Relaxed structures from a DFT study of the etch step (*N)2SiF2 + HF(g) → (*N)SiF3 + *NH (HF breaking the Si-N back bond, with a neighbouring group of the surface as the proton's relay; once the site has reacted with 1 HF) on amorphous Si3N4 with 4.3 NH2 and 4.3 NH per nm²

They can include metastable forms, forms that only their symmetry keeps from distorting, and reference structures, such as a clean host or a free molecule. Many lattices were held, and may come from another functional. Learned potentials proposed many of the starting structures, and made any amorphous part.

A slab (3 F, 28 H, 45 N and 31 Si atoms), relaxed in r2SCAN+rVV10 with the first 39 atoms held:
107
Lattice="10.7284 0 0 0.5929 10.8538 0 0 0 22.5" pbc="T T F"
H 2.188 4.547 6
H 5.754 2.33 6.18
H 10.494 4.261 6.169
H 3.997 7.335 6.398
H 6.981 8.052 6.418
H 3.483 2.948 6.589
H 6.258 10.457 6.727
H 5.228 4.859 6.786
Si 1.007 4.577 6.898
H 1.956 8.568 7.009
H 10.335 1.802 7.179
N 3.734 6.919 7.282
Si 5.192 1.868 7.478
N 3.711 2.662 7.536
N 8.811 6.255 7.483
H 2.967 10.382 7.474
N 5.474 0.144 7.553
H 8.732 0.884 7.606
H 11.187 8.916 7.608
N 0.959 6.191 7.706
Si 7.428 7.49 7.714
N 8.138 0.096 7.828
Si 4.791 5.75 7.882
Si 2.231 7.385 7.867
N 10.335 8.554 8.019
N 1.193 3.546 8.275
Si 10.277 6.88 8.401
N 3.258 10.443 8.433
Si 10.619 2.415 8.501
N 6.178 6.616 8.522
Si 6.697 0.455 8.707
N 6.376 2.136 8.839
Si 2.889 3.427 8.774
Si 9.291 9.658 8.783
Si 8.696 4.95 8.914
N 7.897 8.588 8.904
N 9.094 3.269 8.985
N 3.942 4.813 9.137
N 2.371 7.853 9.543
Si 2.263 0.788 9.637
N 0.541 1.149 9.589
Si 3.487 9.259 9.634
Si 7.47 3.045 9.831
N 9.794 5.98 9.783
N 7.273 4.746 9.868
N 3.094 2.243 9.985
N 4.988 8.629 9.98
Si 6.655 8.911 10.05
Si 6.443 6.199 10.206
N 9.664 10.443 10.315
N 7.112 10.534 10.342
Si 3.916 5.094 10.827
Si 10.502 0.284 10.899
N 3.411 10.551 10.863
Si 1.966 7.07 11.097
N 7.095 7.564 11.072
N 5.031 6.273 11.232
N 2.287 5.36 11.271
Si 10.031 5.79 11.437
N 7.699 2.555 11.473
Si 8.428 10.337 11.517
Si 3.638 2.441 11.622
N 4.608 3.793 11.62
Si 4.713 7.921 11.58
N 11.107 7.107 11.746
N 0.983 9.786 11.748
N 10.497 4.151 11.781
N 3.056 7.978 12.128
N 4.749 1.265 12.226
N 10.231 1.415 12.167
Si 4.495 10.646 12.237
Si 9.34 2.885 12.258
Si 1.415 4.273 12.38
N 8.962 8.885 12.435
H 1.491 2.031 12.542
N 2.216 2.755 12.545
H 5.073 4.008 12.5
N 8.732 6.036 12.519
Si 10.651 8.609 12.478
N 5.425 9.226 12.474
Si 6.437 1.81 12.551
Si 7.919 7.517 12.556
N 7.389 0.424 12.882
Si 2.203 9.32 12.882
H 10.182 0.935 13.061
H 8.67 5.386 13.295
H 5.734 9.023 13.424
N 3.273 10.512 13.522
H 7.887 10.726 13.723
N 6.174 2.879 13.861
N 9.073 3.258 13.932
N 0.916 8.774 13.924
N 1.313 4.896 13.991
N 7.028 7.596 14.046
H 1.141 5.888 14.097
H 6.944 3.411 14.244
H 9.924 3.645 14.342
H 6.521 6.762 14.319
H 8.739 2.505 14.524
H 5.455 2.65 14.533
H 2.057 4.607 14.613
H 1.014 8.089 14.661
H 7.562 7.931 14.839
Si 2.447 0.434 14.977
F 1.096 1.249 15.077
F 3.624 1.446 15.286
F 3.001 10.289 16.201

A slab (3 F, 28 H, 45 N and 31 Si atoms), relaxed in r2SCAN+rVV10 with the first 39 atoms held:
107
Lattice="10.7284 0 0 0.5929 10.8538 0 0 0 22.5" pbc="T T F"
H 2.188 4.547 6
H 5.754 2.33 6.18
H 10.494 4.261 6.169
H 3.997 7.335 6.398
H 6.981 8.052 6.418
H 3.483 2.948 6.589
H 6.258 10.457 6.727
H 5.228 4.859 6.786
Si 1.007 4.577 6.898
H 1.956 8.568 7.009
H 10.335 1.802 7.179
N 3.734 6.919 7.282
Si 5.192 1.868 7.478
N 3.711 2.662 7.536
N 8.811 6.255 7.483
H 2.967 10.382 7.474
N 5.474 0.144 7.553
H 8.732 0.884 7.606
H 11.187 8.916 7.608
N 0.959 6.191 7.706
Si 7.428 7.49 7.714
N 8.138 0.096 7.828
Si 4.791 5.75 7.882
Si 2.231 7.385 7.867
N 10.335 8.554 8.019
N 1.193 3.546 8.275
Si 10.277 6.88 8.401
N 3.258 10.443 8.433
Si 10.619 2.415 8.501
N 6.178 6.616 8.522
Si 6.697 0.455 8.707
N 6.376 2.136 8.839
Si 2.889 3.427 8.774
Si 9.291 9.658 8.783
Si 8.696 4.95 8.914
N 7.897 8.588 8.904
N 9.094 3.269 8.985
N 3.942 4.813 9.137
N 2.371 7.853 9.543
Si 2.263 0.788 9.638
N 0.541 1.15 9.589
Si 3.487 9.259 9.634
Si 7.47 3.045 9.831
N 9.794 5.98 9.783
N 7.273 4.746 9.869
N 3.094 2.243 9.985
N 4.988 8.628 9.98
Si 6.655 8.911 10.05
Si 6.443 6.199 10.206
N 9.664 10.444 10.315
N 7.112 10.534 10.342
Si 3.917 5.093 10.828
Si 10.502 0.286 10.899
N 3.412 10.551 10.862
Si 1.967 7.069 11.098
N 7.097 7.564 11.071
N 5.032 6.273 11.233
N 2.288 5.36 11.274
Si 10.031 5.791 11.437
N 7.698 2.556 11.474
Si 8.429 10.337 11.517
Si 3.64 2.441 11.621
N 4.611 3.792 11.619
Si 4.713 7.921 11.58
N 11.108 7.108 11.744
N 0.984 9.788 11.749
N 10.495 4.152 11.781
N 3.057 7.978 12.127
N 4.75 1.264 12.226
N 10.231 1.416 12.168
Si 4.495 10.646 12.236
Si 9.339 2.886 12.258
Si 1.413 4.271 12.381
N 8.963 8.885 12.434
N 2.22 2.757 12.547
H 5.075 4.007 12.499
N 8.736 6.04 12.523
Si 10.652 8.609 12.477
N 5.426 9.226 12.473
Si 6.438 1.809 12.552
H 1.498 2.03 12.554
Si 7.919 7.518 12.556
N 7.39 0.424 12.883
Si 2.203 9.32 12.881
H 10.181 0.936 13.062
H 8.657 5.377 13.287
H 5.739 9.029 13.423
N 3.273 10.513 13.52
H 7.882 10.72 13.721
N 6.173 2.879 13.861
N 9.071 3.263 13.931
N 0.917 8.773 13.924
N 1.298 4.887 13.994
N 7.024 7.596 14.045
H 1.065 5.866 14.102
H 6.941 3.414 14.243
H 9.925 3.645 14.341
H 6.475 6.778 14.287
H 8.734 2.512 14.523
H 5.452 2.653 14.532
H 2.066 4.645 14.607
H 1.021 8.079 14.652
H 7.578 7.862 14.85
Si 2.448 0.429 14.979
F 1.086 1.223 15.088
F 3.613 1.457 15.282
F 3.031 10.281 16.201

A slab (3 F, 28 H, 45 N and 31 Si atoms), relaxed in r2SCAN+rVV10 with the first 39 atoms held:
107
Lattice="10.7284 0 0 0.5929 10.8538 0 0 0 22.5" pbc="T T F"
H 2.188 4.547 6
H 5.754 2.33 6.18
H 10.494 4.261 6.169
H 3.997 7.335 6.398
H 6.981 8.052 6.418
H 3.483 2.948 6.589
H 6.258 10.457 6.727
H 5.228 4.859 6.786
Si 1.007 4.577 6.898
H 1.956 8.568 7.009
H 10.335 1.802 7.179
N 3.734 6.919 7.282
Si 5.192 1.868 7.478
N 3.711 2.662 7.536
N 8.811 6.255 7.483
H 2.967 10.382 7.474
N 5.474 0.144 7.553
H 8.732 0.884 7.606
H 11.187 8.916 7.608
N 0.959 6.191 7.706
Si 7.428 7.49 7.714
N 8.138 0.096 7.828
Si 4.791 5.75 7.882
Si 2.231 7.385 7.867
N 10.335 8.554 8.019
N 1.193 3.546 8.275
Si 10.277 6.88 8.401
N 3.258 10.443 8.433
Si 10.619 2.415 8.501
N 6.178 6.616 8.522
Si 6.697 0.455 8.707
N 6.376 2.136 8.839
Si 2.889 3.427 8.774
Si 9.291 9.658 8.783
Si 8.696 4.95 8.914
N 7.897 8.588 8.904
N 9.094 3.269 8.985
N 3.942 4.813 9.137
N 2.371 7.853 9.543
Si 2.249 0.786 9.648
N 0.532 1.133 9.573
Si 3.493 9.258 9.631
Si 7.467 3.046 9.835
N 9.796 5.975 9.78
N 7.279 4.748 9.875
N 3.047 2.266 10.016
N 4.994 8.624 9.976
Si 6.659 8.916 10.054
Si 6.449 6.201 10.205
N 9.666 10.431 10.315
N 7.117 10.539 10.346
Si 3.945 5.077 10.825
Si 10.498 0.279 10.901
N 3.418 10.548 10.863
Si 1.98 7.051 11.09
N 7.101 7.565 11.074
N 5.042 6.268 11.24
N 2.313 5.337 11.288
Si 10.038 5.789 11.432
N 7.699 2.545 11.474
N 4.722 3.763 11.527
Si 8.439 10.337 11.527
Si 3.683 2.453 11.613
Si 4.723 7.918 11.575
N 0.389 7.105 11.722
N 10.495 4.147 11.781
N 0.996 9.785 11.751
N 3.068 7.957 12.121
N 10.161 1.383 12.155
Si 4.489 10.642 12.243
N 4.743 1.263 12.253
Si 9.335 2.864 12.255
H 5.145 3.994 12.426
Si 1.404 4.259 12.374
N 8.976 8.88 12.438
N 8.763 6.05 12.538
Si 10.663 8.602 12.468
N 5.427 9.225 12.467
Si 6.44 1.796 12.558
N 2.308 2.807 12.593
Si 7.929 7.52 12.557
N 7.356 0.398 12.888
Si 2.21 9.289 12.87
H 10.604 1.125 13.028
H 8.619 5.348 13.256
H 5.759 9.031 13.411
N 3.278 10.467 13.537
H 2.404 2.629 13.586
H 7.925 10.733 13.754
N 6.183 2.876 13.865
N 9.073 3.25 13.932
N 0.933 8.729 13.917
N 1.24 4.844 14.001
N 7.021 7.591 14.041
H 0.629 5.644 14.119
H 6.961 3.4 14.243
H 9.933 3.607 14.347
H 6.462 6.775 14.264
H 8.744 2.478 14.503
H 2.095 5.015 14.519
H 5.484 2.634 14.554
H 1.057 7.974 14.58
H 7.579 7.83 14.852
Si 2.381 0.332 14.999
F 0.978 1.062 15.084
F 3.449 1.472 15.289
F 3.026 10.209 16.236

A slab (3 F, 28 H, 45 N and 31 Si atoms), relaxed in r2SCAN+rVV10 with the first 39 atoms held:
107
Lattice="10.7284 0 0 0.5929 10.8538 0 0 0 22.5" pbc="T T F"
H 2.188 4.547 6
H 5.754 2.33 6.18
H 10.494 4.261 6.169
H 3.997 7.335 6.398
H 6.981 8.052 6.418
H 3.483 2.948 6.589
H 6.258 10.457 6.727
H 5.228 4.859 6.786
Si 1.007 4.577 6.898
H 1.956 8.568 7.009
H 10.335 1.802 7.179
N 3.734 6.919 7.282
Si 5.192 1.868 7.478
N 3.711 2.662 7.536
N 8.811 6.255 7.483
H 2.967 10.382 7.474
N 5.474 0.144 7.553
H 8.732 0.884 7.606
H 11.187 8.916 7.608
N 0.959 6.191 7.706
Si 7.428 7.49 7.714
N 8.138 0.096 7.828
Si 4.791 5.75 7.882
Si 2.231 7.385 7.867
N 10.335 8.554 8.019
N 1.193 3.546 8.275
Si 10.277 6.88 8.401
N 3.258 10.443 8.433
Si 10.619 2.415 8.501
N 6.178 6.616 8.522
Si 6.697 0.455 8.707
N 6.376 2.136 8.839
Si 2.889 3.427 8.774
Si 9.291 9.658 8.783
Si 8.696 4.95 8.914
N 7.897 8.588 8.904
N 9.094 3.269 8.985
N 3.942 4.813 9.137
N 2.371 7.853 9.543
Si 2.263 0.788 9.637
N 0.541 1.15 9.589
Si 3.487 9.259 9.633
Si 7.47 3.045 9.831
N 9.793 5.98 9.783
N 7.273 4.746 9.869
N 3.094 2.243 9.985
N 4.988 8.628 9.979
Si 6.654 8.911 10.05
Si 6.443 6.199 10.206
N 9.665 10.445 10.314
N 7.112 10.534 10.342
Si 3.917 5.092 10.828
Si 10.503 0.286 10.9
N 3.412 10.551 10.862
Si 1.967 7.068 11.098
N 7.096 7.564 11.072
N 5.032 6.273 11.233
N 2.289 5.359 11.275
Si 10.03 5.792 11.438
N 7.698 2.555 11.474
Si 8.429 10.337 11.517
Si 3.641 2.441 11.621
N 4.612 3.791 11.618
Si 4.713 7.921 11.579
N 11.108 7.108 11.743
N 0.984 9.788 11.749
N 10.494 4.152 11.781
N 3.057 7.978 12.127
N 4.75 1.264 12.226
N 10.231 1.416 12.168
Si 4.495 10.646 12.236
Si 9.338 2.885 12.258
Si 1.412 4.27 12.381
N 8.964 8.885 12.434
N 2.221 2.757 12.547
H 5.075 4.007 12.499
N 8.738 6.042 12.525
Si 10.653 8.609 12.477
N 5.426 9.226 12.472
Si 6.437 1.808 12.552
H 1.501 2.028 12.562
Si 7.919 7.519 12.557
N 7.39 0.423 12.883
Si 2.204 9.32 12.881
H 10.181 0.936 13.062
H 8.654 5.376 13.286
H 5.742 9.031 13.421
N 3.274 10.513 13.52
H 7.883 10.719 13.72
N 6.174 2.879 13.861
N 9.07 3.262 13.932
N 0.918 8.771 13.923
N 1.294 4.884 13.994
N 7.024 7.603 14.046
H 1.051 5.861 14.101
H 6.943 3.415 14.241
H 9.924 3.642 14.341
H 6.461 6.796 14.288
H 8.731 2.511 14.523
H 5.455 2.654 14.534
H 2.066 4.652 14.605
H 1.023 8.075 14.65
H 7.58 7.862 14.852
Si 2.462 0.418 14.987
F 1.091 1.193 15.12
F 3.616 1.46 15.281
F 3.08 10.26 16.202

A slab (3 F, 28 H, 45 N and 31 Si atoms), relaxed in r2SCAN+rVV10 with the first 39 atoms held:
107
Lattice="10.7284 0 0 0.5929 10.8538 0 0 0 22.5" pbc="T T F"
H 2.188 4.547 6
H 5.754 2.33 6.18
H 10.494 4.261 6.169
H 3.997 7.335 6.398
H 6.981 8.052 6.418
H 3.483 2.948 6.589
H 6.258 10.457 6.727
H 5.228 4.859 6.786
Si 1.007 4.577 6.898
H 1.956 8.568 7.009
H 10.335 1.802 7.179
N 3.734 6.919 7.282
Si 5.192 1.868 7.478
N 3.711 2.662 7.536
N 8.811 6.255 7.483
H 2.967 10.382 7.474
N 5.474 0.144 7.553
H 8.732 0.884 7.606
H 11.187 8.916 7.608
N 0.959 6.191 7.706
Si 7.428 7.49 7.714
N 8.138 0.096 7.828
Si 4.791 5.75 7.882
Si 2.231 7.385 7.867
N 10.335 8.554 8.019
N 1.193 3.546 8.275
Si 10.277 6.88 8.401
N 3.258 10.443 8.433
Si 10.619 2.415 8.501
N 6.178 6.616 8.522
Si 6.697 0.455 8.707
N 6.376 2.136 8.839
Si 2.889 3.427 8.774
Si 9.291 9.658 8.783
Si 8.696 4.95 8.914
N 7.897 8.588 8.904
N 9.094 3.269 8.985
N 3.942 4.813 9.137
N 2.371 7.853 9.543
Si 2.248 0.786 9.648
N 0.532 1.132 9.573
Si 3.493 9.258 9.631
Si 7.468 3.045 9.834
N 9.796 5.976 9.78
N 7.279 4.748 9.874
N 3.046 2.267 10.017
N 4.994 8.623 9.976
Si 6.659 8.916 10.054
Si 6.45 6.201 10.205
N 9.666 10.431 10.315
N 7.117 10.539 10.346
Si 3.946 5.077 10.825
Si 10.498 0.278 10.901
N 3.418 10.547 10.863
Si 1.98 7.052 11.091
N 7.103 7.565 11.073
N 5.043 6.269 11.24
N 2.314 5.338 11.288
Si 10.038 5.789 11.433
N 7.7 2.544 11.473
N 4.721 3.763 11.527
Si 8.439 10.336 11.527
Si 3.682 2.453 11.613
Si 4.722 7.918 11.576
N 0.389 7.104 11.725
N 10.497 4.148 11.78
N 0.996 9.785 11.751
N 3.067 7.958 12.122
N 10.162 1.384 12.154
Si 4.49 10.642 12.242
N 4.743 1.263 12.252
Si 9.336 2.864 12.254
H 5.148 3.993 12.424
Si 1.405 4.26 12.374
N 8.976 8.88 12.439
N 8.76 6.047 12.536
Si 10.663 8.603 12.469
N 5.428 9.225 12.467
Si 6.441 1.795 12.557
N 2.307 2.806 12.595
Si 7.929 7.519 12.556
N 7.356 0.397 12.888
Si 2.21 9.29 12.871
H 10.609 1.128 13.027
H 8.62 5.346 13.256
H 5.759 9.03 13.411
N 3.279 10.467 13.537
H 2.408 2.632 13.588
H 7.93 10.734 13.755
N 6.187 2.877 13.864
N 9.077 3.253 13.93
N 0.932 8.732 13.919
N 1.241 4.849 14
N 7.023 7.591 14.041
H 0.646 5.662 14.112
H 6.968 3.399 14.238
H 9.935 3.619 14.342
H 6.472 6.771 14.272
H 8.755 2.482 14.507
H 2.097 5.006 14.521
H 5.489 2.638 14.555
H 1.056 7.978 14.582
H 7.577 7.845 14.85
Si 2.388 0.329 15.001
F 0.986 1.06 15.09
F 3.459 1.467 15.291
F 3.036 10.203 16.235

A slab (3 F, 28 H, 45 N and 31 Si atoms), relaxed in r2SCAN+rVV10 with the first 39 atoms held:
107
Lattice="10.7284 0 0 0.5929 10.8538 0 0 0 22.5" pbc="T T F"
H 2.188 4.547 6
H 5.754 2.33 6.18
H 10.494 4.26 6.169
H 3.997 7.335 6.398
H 6.981 8.052 6.418
H 3.483 2.948 6.589
H 6.258 10.457 6.727
H 5.228 4.858 6.786
Si 1.007 4.578 6.898
H 1.956 8.568 7.009
H 10.335 1.802 7.178
N 3.734 6.919 7.282
Si 5.192 1.868 7.478
N 3.711 2.662 7.536
N 8.811 6.255 7.483
H 2.967 10.382 7.474
N 5.474 0.144 7.553
H 8.732 0.884 7.606
H 11.187 8.916 7.608
N 0.959 6.191 7.706
Si 7.428 7.49 7.714
N 8.138 0.096 7.828
Si 4.791 5.75 7.882
Si 2.231 7.385 7.867
N 10.335 8.554 8.019
N 1.193 3.546 8.276
Si 10.277 6.88 8.401
N 3.258 10.443 8.433
Si 10.619 2.415 8.501
N 6.178 6.616 8.522
Si 6.696 0.455 8.708
N 6.376 2.136 8.84
Si 2.89 3.427 8.774
Si 9.291 9.658 8.783
Si 8.696 4.95 8.914
N 7.897 8.588 8.904
N 9.094 3.269 8.985
N 3.942 4.813 9.137
N 2.371 7.853 9.543
Si 2.262 0.788 9.637
N 0.54 1.149 9.589
Si 3.487 9.259 9.634
Si 7.47 3.045 9.831
N 9.794 5.98 9.782
N 7.272 4.746 9.867
N 3.093 2.243 9.986
N 4.988 8.629 9.982
Si 6.655 8.911 10.05
Si 6.444 6.199 10.206
N 9.664 10.442 10.315
N 7.112 10.533 10.343
Si 3.918 5.093 10.827
Si 10.501 0.285 10.9
N 3.41 10.551 10.863
Si 1.967 7.069 11.098
N 7.098 7.563 11.07
N 5.033 6.273 11.233
N 2.289 5.36 11.274
Si 10.031 5.79 11.436
N 7.699 2.557 11.473
Si 8.428 10.335 11.518
Si 3.641 2.441 11.621
N 4.613 3.792 11.617
Si 4.714 7.921 11.581
N 11.108 7.108 11.745
N 0.983 9.787 11.749
N 10.497 4.151 11.78
N 3.057 7.978 12.128
N 4.75 1.264 12.225
N 10.231 1.415 12.168
Si 4.495 10.646 12.236
Si 9.339 2.886 12.257
Si 1.414 4.272 12.381
N 8.962 8.884 12.436
N 2.222 2.759 12.549
H 5.074 4.008 12.498
N 8.734 6.035 12.518
Si 10.651 8.609 12.478
N 5.426 9.225 12.476
Si 6.438 1.809 12.551
H 1.501 2.031 12.562
Si 7.92 7.515 12.556
N 7.39 0.424 12.882
Si 2.203 9.319 12.882
H 10.177 0.935 13.061
H 8.664 5.376 13.287
H 5.723 9.025 13.43
N 3.273 10.511 13.521
H 7.888 10.726 13.724
N 6.173 2.876 13.862
N 9.071 3.265 13.93
N 0.916 8.773 13.924
N 1.297 4.891 13.993
N 7.027 7.583 14.046
H 1.061 5.869 14.099
H 6.939 3.414 14.244
H 9.924 3.645 14.342
H 6.527 6.743 14.312
H 8.729 2.516 14.523
H 5.452 2.649 14.532
H 2.065 4.652 14.607
H 1.019 8.083 14.656
H 7.564 7.907 14.841
Si 2.447 0.423 14.982
F 1.094 1.234 15.086
F 3.622 1.435 15.297
F 3.006 10.269 16.199
